Relaxed surfaces of Ni4B3 (C2/c)

Miller indices refer to the conventional cell with roughly a = 6.4 Å, b = 4.8 Å, c = 7.8 Å, beta = 103.3°. A slab's termination, or an adsorbate's site, needn't be the most stable one. Unless it was free, the lattice is the bulk crystal's, which may come from another functional.

A (001) slab (36 B and 48 Ni atoms), relaxed in r2SCAN with the first 42 atoms held:
84
Lattice="-4.9917 3.8465 0 -1.9502 -7.693 0 0 0 28.1148" pbc="T T F"
B -6.823 -3.54 5.865
B -2.845 -3.54 5.865
B -3.859 0.306 5.865
Ni -4.8 -3.975 6.194
Ni -5.814 -0.128 6.194
Ni -1.836 -0.128 6.194
Ni -2.794 -5.559 6.329
Ni -3.808 -1.712 6.329
Ni -4.822 2.134 6.329
B -5.779 -2.194 6.451
B -1.801 -2.194 6.451
B -2.815 1.653 6.451
Ni -6.778 -3.504 7.834
Ni -2.8 -3.504 7.834
Ni -3.814 0.342 7.834
B -4.773 -2.924 8.077
B -0.795 -2.924 8.077
B -1.809 0.923 8.077
Ni -4.805 -5.059 8.406
Ni -5.819 -1.212 8.406
Ni -1.841 -1.212 8.406
B -3.816 -3.655 9.557
B -4.83 0.191 9.557
B -0.852 0.191 9.557
Ni -2.86 -5.472 9.984
Ni -5.808 -3.175 10.047
Ni -1.83 -3.175 10.047
Ni -3.874 -1.626 9.984
Ni -2.844 0.672 10.047
Ni -4.888 2.221 9.984
B -4.852 -4.992 10.475
B -5.866 -1.145 10.475
B -1.888 -1.145 10.475
Ni -3.851 -3.6 11.609
Ni -4.865 0.247 11.609
Ni -0.887 0.247 11.609
B -3.9 -5.694 11.925
B -4.914 -1.848 11.925
B -0.936 -1.848 11.925
Ni -1.887 -5.113 12.24
Ni -2.901 -1.266 12.24
Ni -3.915 2.58 12.24
B -2.974 -6.431 13.381
B -3.988 -2.585 13.381
B -5.003 1.261 13.381
Ni -5.96 -3.042 13.788
Ni -1.983 -3.042 13.788
Ni -2.997 0.805 13.788
Ni -3.947 -4.622 13.874
Ni -4.961 -0.776 13.874
Ni -0.984 -0.775 13.875
B -1.948 -5.094 14.279
B -2.962 -1.247 14.279
B -3.976 2.599 14.278
Ni -3.045 -6.396 15.44
Ni -4.059 -2.55 15.44
Ni -5.073 1.296 15.44
B -6.016 -1.973 15.754
B -2.038 -1.973 15.754
B -3.051 1.873 15.752
Ni -6.091 -4.076 16.022
Ni -2.114 -4.076 16.022
Ni -3.127 -0.229 16.023
B -5.088 -2.764 17.214
B -1.11 -2.764 17.214
B -2.124 1.083 17.215
Ni -4.126 -4.6 17.438
Ni -5.14 -0.752 17.44
Ni -1.163 -0.753 17.439
Ni -2.098 -6.1 17.737
Ni -3.112 -2.254 17.735
Ni -4.125 1.595 17.735
B -6.129 -4.071 18.06
B -2.15 -4.072 18.06
B -3.165 -0.226 18.061
Ni -5.129 -2.771 19.244
Ni -1.15 -2.772 19.244
Ni -2.165 1.072 19.245
B -5.104 -4.86 19.378
B -6.118 -1.012 19.38
B -2.141 -1.013 19.378
Ni -3.124 -4.364 19.674
Ni -4.141 -0.516 19.676
Ni -0.167 -0.513 19.673

A (11-2) slab with O added as an adsorbate (36 B, 48 Ni and 1 O atoms), relaxed in r2SCAN with the first 42 atoms held:
85
Lattice="7.9557 0 0 -0.7764 10.1764 0 0 0 22.9429" pbc="T T F"
Ni 1.944 4.511 5.94
Ni 5.922 4.511 5.94
Ni -0.049 3.124 6.597
Ni 3.929 3.124 6.597
Ni 0.034 5.936 6.557
Ni 4.012 5.936 6.557
B 1.013 7.708 6.746
B 4.991 7.708 6.746
B 2.041 6.276 6.862
B 6.019 6.276 6.862
B 1.97 2.883 7.037
B 5.948 2.883 7.037
Ni 3.002 8.092 7.006
Ni 6.98 8.092 7.006
B 2.932 1.449 7.564
B 6.91 1.449 7.564
B 2.978 4.569 7.572
B 6.956 4.569 7.572
Ni 1.063 9.435 7.834
Ni 5.041 9.435 7.834
B 3.017 10.045 7.848
B 6.995 10.045 7.848
Ni 0.93 1.552 8.131
Ni 4.908 1.552 8.131
Ni 1.004 4.431 8.404
Ni 4.982 4.431 8.404
Ni 0.937 7.108 8.682
Ni 4.914 7.108 8.682
Ni 2.953 3.036 8.959
Ni 6.931 3.036 8.959
Ni 2.932 5.645 9.315
Ni 6.91 5.645 9.315
Ni 2.986 8.563 9.372
Ni 6.964 8.563 9.372
B 0.858 0.103 9.546
B 4.836 0.103 9.546
Ni 2.828 0.683 9.671
Ni 6.806 0.683 9.671
B 0.923 5.588 10.024
B 4.9 5.588 10.024
B 1.047 8.738 10.031
B 5.025 8.738 10.031
B 1.838 3.977 10.411
B 5.818 3.981 10.403
B 1.966 7.125 10.44
B 5.941 7.129 10.401
Ni 0.841 1.871 10.76
Ni 4.821 1.861 10.756
B 2.807 2.429 10.901
B 6.786 2.447 10.892
Ni 3.883 4.148 11.061
Ni -0.101 4.167 11.073
Ni -0.043 7.092 11.091
Ni 3.938 7.053 11.155
Ni -0.051 9.703 11.491
Ni 3.886 9.675 11.488
Ni 1.96 5.583 11.756
Ni 5.947 5.619 11.75
Ni 1.881 8.295 12.032
Ni 5.876 8.278 12.028
Ni 2.728 0.967 12.317
Ni 6.705 0.999 12.296
B -0.15 2.7 12.566
B 3.846 2.67 12.58
Ni 1.824 3.274 12.618
Ni 5.799 3.289 12.603
B 4.73 1.112 12.846
B -0.096 8.135 12.812
B 0.724 1.155 12.898
B 3.884 8.15 12.886
Ni 3.875 4.634 13.416
B 4.819 6.49 13.421
B 4.906 9.801 13.354
Ni -0.121 4.614 13.46
B 1.881 4.989 13.71
B 5.842 5.025 13.676
Ni 6.944 9.62 13.778
Ni 2.842 6.769 13.891
Ni 6.854 6.776 13.884
Ni 3.024 9.638 13.889
B 1.687 0.314 14.027
B 0.851 6.338 13.975
Ni 0.861 8.215 14.482
Ni 4.989 8.187 14.487
O 1.52 9.994 15.094

A (11-2) slab with O added as an adsorbate (36 B, 48 Ni and 1 O atoms), relaxed in r2SCAN with the first 42 atoms held:
85
Lattice="7.9557 0 0 -0.7764 10.1764 0 0 0 22.9429" pbc="T T F"
Ni 1.944 4.511 5.94
Ni 5.922 4.511 5.94
Ni -0.049 3.124 6.597
Ni 3.929 3.124 6.597
Ni 0.034 5.936 6.557
Ni 4.012 5.936 6.557
B 1.013 7.708 6.746
B 4.991 7.708 6.746
B 2.041 6.276 6.862
B 6.019 6.276 6.862
B 1.97 2.883 7.037
B 5.948 2.883 7.037
Ni 3.002 8.092 7.006
Ni 6.98 8.092 7.006
B 2.932 1.449 7.564
B 6.91 1.449 7.564
B 2.978 4.569 7.572
B 6.956 4.569 7.572
Ni 1.063 9.435 7.834
Ni 5.041 9.435 7.834
B 3.017 10.045 7.848
B 6.995 10.045 7.848
Ni 0.93 1.552 8.131
Ni 4.908 1.552 8.131
Ni 1.004 4.431 8.404
Ni 4.982 4.431 8.404
Ni 0.937 7.108 8.682
Ni 4.914 7.108 8.682
Ni 2.953 3.036 8.959
Ni 6.931 3.036 8.959
Ni 2.932 5.645 9.315
Ni 6.91 5.645 9.315
Ni 2.986 8.563 9.372
Ni 6.964 8.563 9.372
B 0.858 0.103 9.546
B 4.836 0.103 9.546
Ni 2.828 0.683 9.671
Ni 6.806 0.683 9.671
B 0.923 5.588 10.024
B 4.9 5.588 10.024
B 1.047 8.738 10.031
B 5.025 8.738 10.031
B 1.84 3.996 10.421
B 5.819 3.974 10.406
B 5.933 7.142 10.417
B 1.953 7.094 10.464
Ni 0.844 1.87 10.753
Ni 4.817 1.861 10.752
B 2.81 2.442 10.89
B 6.789 2.437 10.894
Ni 3.874 4.161 11.043
Ni -0.092 4.146 11.055
Ni -0.049 7.104 11.106
Ni 3.911 7.042 11.162
Ni -0.114 9.704 11.468
Ni 3.937 9.673 11.487
Ni 5.964 5.613 11.738
Ni 1.879 5.586 11.863
Ni 1.867 8.345 12.01
Ni 5.851 8.224 12.101
Ni 2.746 0.985 12.289
Ni 6.7 1.003 12.315
B -0.127 2.679 12.588
B 3.858 2.678 12.571
Ni 1.841 3.247 12.638
Ni 5.799 3.283 12.589
B -0.111 8.181 12.836
B 0.735 1.121 12.868
B 4.712 1.105 12.872
B 3.851 8.158 12.888
Ni 3.918 4.679 13.337
Ni -0.146 4.634 13.381
B 4.875 6.541 13.418
B 4.878 9.835 13.396
B 0.909 9.853 13.363
B 5.86 5.048 13.657
Ni 6.917 9.621 13.839
B 1.954 4.843 13.872
Ni 2.891 6.817 13.892
Ni 2.915 9.606 13.853
Ni 6.87 6.794 13.958
Ni 0.923 8.156 14.434
B 0.673 6.133 14.542
Ni 4.936 8.239 14.527
O 1.729 5.466 15.164

A (11-2) slab with N added as an adsorbate (36 B, 1 N and 48 Ni atoms), relaxed in r2SCAN with the first 42 atoms held:
85
Lattice="7.9557 0 0 -0.7764 10.1764 0 0 0 22.9429" pbc="T T F"
Ni 1.944 4.511 5.94
Ni 5.922 4.511 5.94
Ni -0.049 3.124 6.597
Ni 3.929 3.124 6.597
Ni 0.034 5.936 6.557
Ni 4.012 5.936 6.557
B 1.013 7.708 6.746
B 4.991 7.708 6.746
B 2.041 6.276 6.862
B 6.019 6.276 6.862
B 1.97 2.883 7.037
B 5.948 2.883 7.037
Ni 3.002 8.092 7.006
Ni 6.98 8.092 7.006
B 2.932 1.449 7.564
B 6.91 1.449 7.564
B 2.978 4.569 7.572
B 6.956 4.569 7.572
Ni 1.063 9.435 7.834
Ni 5.041 9.435 7.834
B 3.017 10.045 7.848
B 6.995 10.045 7.848
Ni 0.93 1.552 8.131
Ni 4.908 1.552 8.131
Ni 1.004 4.431 8.404
Ni 4.982 4.431 8.404
Ni 0.937 7.108 8.682
Ni 4.914 7.108 8.682
Ni 2.953 3.036 8.959
Ni 6.931 3.036 8.959
Ni 2.932 5.645 9.315
Ni 6.91 5.645 9.315
Ni 2.986 8.563 9.372
Ni 6.964 8.563 9.372
B 0.858 0.103 9.546
B 4.836 0.103 9.546
Ni 2.828 0.683 9.671
Ni 6.806 0.683 9.671
B 0.923 5.588 10.024
B 4.9 5.588 10.024
B 1.047 8.738 10.031
B 5.025 8.738 10.031
B 1.835 3.993 10.416
B 5.841 3.992 10.41
B 5.935 7.148 10.424
B 1.946 7.106 10.462
Ni 0.835 1.869 10.74
Ni 4.823 1.85 10.756
B 2.816 2.426 10.868
B 6.791 2.446 10.892
Ni 3.896 4.142 11.02
Ni -0.1 4.171 11.104
Ni -0.054 7.094 11.124
Ni 3.908 7.055 11.154
Ni -0.13 9.691 11.466
Ni 3.913 9.66 11.488
Ni 1.954 5.575 11.79
Ni 5.942 5.634 11.763
Ni 1.841 8.325 12.041
Ni 5.825 8.218 12.121
Ni 2.732 0.981 12.28
Ni 6.682 1.012 12.31
B -0.131 2.682 12.581
B 3.875 2.667 12.553
Ni 1.847 3.241 12.566
Ni 5.816 3.305 12.589
B 0.717 1.121 12.851
B 4.694 1.094 12.871
B 3.784 8.127 12.906
B -0.122 8.172 12.862
Ni 3.94 4.663 13.33
B 4.809 6.544 13.416
B 4.853 9.834 13.393
B 0.874 9.871 13.355
Ni -0.149 4.567 13.537
B 5.866 5.067 13.689
Ni 6.879 9.639 13.831
B 2.059 4.719 13.87
Ni 2.816 6.752 13.932
Ni 2.885 9.617 13.852
Ni 6.793 6.844 13.989
Ni 0.889 8.233 14.497
Ni 4.864 8.242 14.535
N 1.301 5.25 14.899
B 0.534 6.365 14.864

A (11-2) slab with N added as an adsorbate (36 B, 1 N and 48 Ni atoms), relaxed in r2SCAN with the first 42 atoms held:
85
Lattice="7.9557 0 0 -0.7764 10.1764 0 0 0 22.9429" pbc="T T F"
Ni 1.944 4.511 5.94
Ni 5.922 4.511 5.94
Ni -0.049 3.124 6.597
Ni 3.929 3.124 6.597
Ni 0.034 5.936 6.557
Ni 4.012 5.936 6.557
B 1.013 7.708 6.746
B 4.991 7.708 6.746
B 2.041 6.276 6.862
B 6.019 6.276 6.862
B 1.97 2.883 7.037
B 5.948 2.883 7.037
Ni 3.002 8.092 7.006
Ni 6.98 8.092 7.006
B 2.932 1.449 7.564
B 6.91 1.449 7.564
B 2.978 4.569 7.572
B 6.956 4.569 7.572
Ni 1.063 9.435 7.834
Ni 5.041 9.435 7.834
B 3.017 10.045 7.848
B 6.995 10.045 7.848
Ni 0.93 1.552 8.131
Ni 4.908 1.552 8.131
Ni 1.004 4.431 8.404
Ni 4.982 4.431 8.404
Ni 0.937 7.108 8.682
Ni 4.914 7.108 8.682
Ni 2.953 3.036 8.959
Ni 6.931 3.036 8.959
Ni 2.932 5.645 9.315
Ni 6.91 5.645 9.315
Ni 2.986 8.563 9.372
Ni 6.964 8.563 9.372
B 0.858 0.103 9.546
B 4.836 0.103 9.546
Ni 2.828 0.683 9.671
Ni 6.806 0.683 9.671
B 0.923 5.588 10.024
B 4.9 5.588 10.024
B 1.047 8.738 10.031
B 5.025 8.738 10.031
B 1.843 3.98 10.407
B 5.817 3.986 10.408
B 1.973 7.139 10.42
B 5.939 7.127 10.418
Ni 0.83 1.848 10.777
Ni 4.802 1.833 10.791
B 2.8 2.434 10.896
B 6.768 2.435 10.891
Ni -0.101 4.146 11.051
Ni 3.878 4.148 11.067
Ni -0.044 7.066 11.103
Ni 3.937 7.076 11.151
Ni 3.893 9.645 11.493
Ni -0.086 9.677 11.49
Ni 1.954 5.612 11.763
Ni 5.934 5.616 11.781
Ni 1.842 8.222 12.129
Ni 5.876 8.254 12.087
Ni 2.731 0.976 12.321
Ni 6.7 0.986 12.315
B -0.152 2.683 12.583
B 3.83 2.674 12.592
Ni 1.814 3.283 12.609
Ni 5.779 3.283 12.606
B 0.732 1.126 12.832
B -0.114 8.117 12.799
B 4.695 1.096 12.86
B 3.892 8.142 12.918
Ni -0.133 4.625 13.408
Ni 3.83 4.643 13.435
B 0.907 9.804 13.354
B 4.835 9.823 13.374
B 0.846 6.468 13.468
B 4.789 6.469 13.501
B 1.848 5.018 13.696
B 5.811 4.984 13.691
Ni 2.899 9.543 13.888
Ni 6.9 9.669 13.923
Ni 6.816 6.722 14.034
Ni 2.822 6.814 13.957
Ni 0.696 8.207 14.579
Ni 5.061 8.226 14.571
N 6.823 8.247 15.113
